Relaxed surfaces of SbHgRaFr (F-43m)

Miller indices refer to the conventional cell with roughly a = 8.8 Å. A slab's termination, or an adsorbate's site, needn't be the most stable one. Unless it was free, the lattice is the bulk crystal's, which may come from another functional.

A (110) slab (10 Fr, 10 Hg, 10 Ra and 10 Sb atoms), relaxed in r2SCAN with the first 8 atoms held:
40
Lattice="10.8104 0 0 3.6035 10.1921 0 0 0 29.1827" pbc="T T F"
Sb 0 0 14.591
Fr 7.207 1.274 14.591
Hg 3.603 2.548 14.591
Ra 10.81 3.822 14.591
Sb 7.207 5.096 14.591
Fr 3.603 6.37 14.591
Hg 10.81 7.644 14.591
Ra 7.207 8.918 14.591
Fr 7.205 1.269 7.642
Fr 3.601 6.365 7.641
Sb 0.136 0.09 8.52
Hg 3.354 2.368 8.46
Sb 7.341 5.185 8.52
Hg 10.564 7.464 8.461
Ra 10.651 3.707 8.684
Ra 7.049 8.802 8.685
Sb 5.558 0.114 11.255
Ra 5.437 3.851 11.339
Sb 1.955 5.211 11.253
Hg 5.162 7.482 11.348
Ra 12.645 8.947 11.339
Hg 8.765 2.388 11.35
Fr 1.86 1.32 11.623
Fr 9.066 6.416 11.623
Fr 1.863 1.313 17.56
Fr 9.071 6.409 17.56
Hg 8.777 2.371 17.832
Ra 5.444 3.843 17.842
Hg 5.171 7.468 17.835
Ra 12.649 8.938 17.843
Sb 5.563 0.106 17.927
Sb 1.961 5.201 17.929
Ra 10.648 3.71 20.499
Ra 7.044 8.808 20.498
Sb 0.128 0.096 20.662
Hg 3.353 2.376 20.72
Sb 7.336 5.194 20.663
Hg 10.557 7.468 20.723
Fr 7.2 1.273 21.54
Fr 3.597 6.37 21.54

A (111) slab (3 Fr, 3 Hg, 3 Ra and 3 Sb atoms), relaxed in r2SCAN with the first 4 atoms held:
12
Lattice="6.2414 0 0 -3.1207 5.4052 0 0 0 30.7142" pbc="T T F"
Hg 3.121 1.802 13.446
Ra 0 0 14.72
Sb 0 3.603 15.994
Fr 3.121 1.802 17.268
Hg 0 3.603 8.477
Ra 3.121 1.802 9.767
Sb 0 0 10.67
Fr 0 3.603 12.172
Hg 0 0 18.985
Ra 0 3.603 19.827
Sb 3.121 1.802 21.06
Fr 0 0 22.881

A (331) slab (14 Fr, 14 Hg, 14 Ra and 14 Sb atoms), relaxed in r2SCAN with the first 22 atoms held:
56
Lattice="12.4827 0 0 3.1207 13.6027 0 0 0 30.8748" pbc="T T F"
Ra 3.121 12.171 12.906
Ra 9.362 12.171 12.906
Sb 6.241 10.023 13.412
Sb 12.483 10.023 13.412
Fr 3.121 7.875 13.919
Fr 9.362 7.875 13.919
Hg 6.241 5.727 14.425
Hg 12.483 5.727 14.425
Ra 3.121 3.58 14.931
Ra 9.362 3.58 14.931
Sb 6.241 1.432 15.437
Sb 12.483 1.432 15.437
Fr 6.241 12.887 15.944
Fr 12.483 12.887 15.944
Hg 3.121 10.739 16.45
Hg 9.362 10.739 16.45
Ra 6.241 8.591 16.956
Ra 12.483 8.591 16.956
Sb 3.121 6.443 17.462
Sb 9.362 6.443 17.462
Fr 6.241 4.296 17.969
Fr 12.483 4.296 17.969
Hg 6.264 4.094 8.604
Ra 3.15 2.023 9.207
Ra 9.334 2.008 9.253
Fr 6.009 11.205 9.282
Fr 12.708 11.228 9.32
Sb 6.226 0.026 9.555
Sb 12.497 0.173 9.556
Hg 3.112 8.076 9.933
Hg 9.358 9.467 10.468
Ra 6.395 7.021 11.104
Sb 3.146 5.145 11.19
Ra 12.333 7.044 11.165
Sb 9.345 4.999 11.353
Fr 6.197 2.865 12.037
Fr 12.534 2.947 11.982
Hg 3.117 0.406 12.345
Hg 9.37 0.492 12.428
Hg 3.08 1.446 18.944
Hg 9.412 1.567 18.902
Ra 3.087 13.421 18.87
Ra 9.398 13.533 18.872
Sb 12.438 11.416 19.436
Sb 6.285 11.61 19.438
Hg 12.523 7.096 20.384
Fr 9.175 9.234 20.515
Ra 3 4.423 20.67
Ra 9.513 4.471 20.746
Fr 3.343 9.298 20.667
Sb 12.472 2.467 21.378
Sb 6.283 2.76 21.409
Hg 6.245 5.918 21.507
Hg 3.163 12.838 22.425
Fr 9.074 0.281 22.662
Fr 3.449 0.375 22.72

A (311) slab (12 Fr, 12 Hg, 12 Ra and 12 Sb atoms), relaxed in r2SCAN with the first 22 atoms held:
48
Lattice="10.8104 0 0 3.6035 11.9513 0 0 0 32.668" pbc="T T F"
Fr 5.405 1.63 13.007
Fr 7.207 7.605 13.007
Sb 1.802 2.716 13.673
Sb 3.603 8.692 13.673
Ra 9.009 3.803 14.338
Ra 10.81 9.778 14.338
Hg 5.405 4.889 15.003
Hg 7.207 10.865 15.003
Fr 0 0 15.669
Fr 1.802 5.976 15.669
Sb 7.207 1.086 16.334
Sb 9.009 7.062 16.334
Ra 3.603 2.173 16.999
Ra 5.405 8.149 16.999
Hg 10.81 3.259 17.665
Hg 12.612 9.235 17.665
Fr 7.207 4.346 18.33
Fr 9.009 10.322 18.33
Sb 3.603 5.432 18.995
Sb 5.405 11.408 18.995
Ra 9.009 0.543 19.661
Ra 10.81 6.519 19.661
Hg 5.008 9.74 8.55
Hg 3.168 1.189 8.922
Sb 10.519 0.104 8.989
Ra 7.689 7.557 9.101
Ra 7.061 1.125 9.326
Fr 10.972 3.62 9.97
Fr 12.509 8.797 9.985
Sb 7.135 4.455 10.844
Sb 8.993 10.272 10.89
Ra 5.447 11.398 11.84
Ra 3.756 5.363 12.015
Hg 9.124 0.328 12.107
Hg 10.804 6.501 12.501
Hg 7.551 7.405 20.794
Fr 3.491 8.68 21.198
Fr 2.006 2.726 21.517
Sb 9.168 3.743 21.505
Sb 10.721 10.102 21.717
Hg 6.009 1.074 21.863
Ra 5.797 4.701 22.045
Ra 7.229 10.536 22.179
Sb 6.152 7.666 23.882
Hg 3.342 6.218 24.143
Fr 9.947 6.827 24.191
Fr 8.876 0.772 24.328
Hg 4.678 10.241 24.574
